Relaxed surfaces of La2SnTe (R-3m)

Miller indices refer to the conventional cell with roughly a = 4.6 Å, c = 22.7 Å. A slab's termination, or an adsorbate's site, needn't be the most stable one. Unless it was free, the lattice is the bulk crystal's, which may come from another functional.

A (10-14) slab (10 La, 5 Sn and 5 Te atoms), relaxed in r2SCAN:
20
Lattice="4.6505 0 0 0 9.3117 0 0 0 28.9107" pbc="T T F"
Te 2.325 2.324 7.837
Sn 2.325 6.927 7.843
La 0 4.725 7.967
La 0 9.213 8.006
La 2.325 7.065 11.103
La 2.325 2.237 11.211
Te 0 4.645 11.18
Sn 0 9.307 11.169
La 0 0.076 14.392
Sn 2.325 2.323 14.455
La 0 4.569 14.519
Te 2.325 6.978 14.455
Te 0 0 17.73
La 2.325 2.408 17.7
Sn 0 4.65 17.742
La 2.325 6.892 17.808
La 0 4.744 20.905
La 0 9.232 20.944
Te 2.325 2.321 21.074
Sn 2.325 7.03 21.067

A (10-17) slab (24 La, 12 Sn and 12 Te atoms), relaxed in r2SCAN:
48
Lattice="9.3011 0 0 -2.3253 12.0906 0 0 0 30.8443" pbc="T T F"
Te 0 6.859 7.857
La 2.189 4.72 8.62
La 7.114 4.715 8.619
Sn 0.005 2.523 9.14
Sn 4.646 2.633 9.056
La 2.349 0.507 9.807
La 6.953 0.524 9.834
Te 6.95 10.34 10.323
Te 2.347 10.334 10.361
La -0.004 8.007 10.878
La 4.653 8.094 11.173
Sn 6.955 5.848 11.581
Sn 2.345 5.856 11.587
La 4.65 3.671 12.148
La 0 3.661 12.201
Te 2.328 1.357 12.915
Te 6.974 1.364 12.937
La 2.314 11.142 13.634
La 6.989 11.123 13.575
Sn -0.001 8.942 14.108
Sn 4.653 8.964 14.182
La 2.313 6.78 14.684
La 6.989 6.78 14.68
Te 0.002 4.48 15.424
Te 4.648 4.48 15.421
La 2.338 2.181 16.161
La 6.963 2.181 16.164
Sn 4.652 0.018 16.736
Sn 6.973 12.087 16.662
La 0.011 9.909 17.21
La 4.638 9.928 17.269
Te 2.322 7.604 17.929
Te 6.977 7.596 17.908
La 4.651 5.299 18.643
La 0 5.289 18.696
Sn 2.305 3.105 19.257
Sn 6.997 3.112 19.263
La -0.002 0.866 19.672
La 4.654 0.953 19.966
Te -0.022 10.717 20.483
Te 4.676 10.71 20.521
La 6.999 8.437 21.011
La 2.301 8.453 21.038
Sn 4.646 6.437 21.704
Sn 0.005 6.327 21.789
La 2.462 4.24 22.224
La 6.837 4.245 22.225
Te 4.651 2.101 22.988
